Relaxed crystal structures

Eu3Mg (Immm), relaxed in r2SCAN:
{"group": "Immm", "cell": {"a": 4.177, "b": 5.86, "c": 12.198}, "sites": [["Eu", "2a", 0, 0, 0], ["Eu", "4j", 0.5, 0, 0.2721], ["Mg", "2c", 0.5, 0.5, 0]]}

KLiMgSn (F-43m), relaxed in r2SCAN:
{"group": "F-43m", "cell": {"a": 7.35}, "sites": [["Sn", "4a", 0, 0, 0], ["Mg", "4c", 0.25, 0.25, 0.25], ["Li", "4d", 0.75, 0.75, 0.75], ["K", "4b", 0.5, 0.5, 0.5]]}

Cs2MgSn (Cmcm), relaxed in r2SCAN:
{"group": "Cmcm", "cell": {"a": 12.174, "b": 9.125, "c": 6.922}, "sites": [["Mg", "4a", 0, 0, 0], ["Sn", "4c", 0, 0.2391, 0.25], ["Cs", "8g", 0.1676, 0.6365, 0.25]]}

CsLiMgSn (Pmn21), relaxed in r2SCAN:
{"group": "Pmn2_1", "cell": {"a": 4.921, "b": 7.497, "c": 7.689}, "sites": [["Sn", "2a", 0, 0.1404, 0], ["Mg", "2a", 0, 0.9307, 0.3149], ["Li", "2a", 0, 0.9091, 0.6921], ["Cs", "2a", 0, 0.4097, 0.5141]]}

Cs2MgSn (Cmcm), relaxed in HSE06:
{"group": "Cmcm", "cell": {"a": 12.19, "b": 9.141, "c": 6.954}, "sites": [["Mg", "4a", 0, 0, 0], ["Sn", "4c", 0, 0.2393, 0.25], ["Cs", "8g", 0.168, 0.639, 0.25]]}

Cs2MgSn (P3121), relaxed in r2SCAN:
{"group": "P3_121", "cell": {"a": 9.55, "c": 7.522}, "sites": [["Sn", "3a", 0.297, 0, "1/3"], ["Mg", "3b", 0.8866, 0, "5/6"], ["Cs", "6c", 0.4465, 0.2486, 0.8451]]}

Cs2MgSn (Cmcm), relaxed in r2SCAN:
{"group": "Cmcm", "cell": {"a": 7.063, "b": 19.722, "c": 5.182}, "sites": [["Sn", "4c", 0, 0.11, 0.25], ["Mg", "4c", 0, 0.9602, 0.25], ["Cs", "4c", 0, 0.7494, 0.25], ["Cs", "4c", 0, 0.4166, 0.25]]}
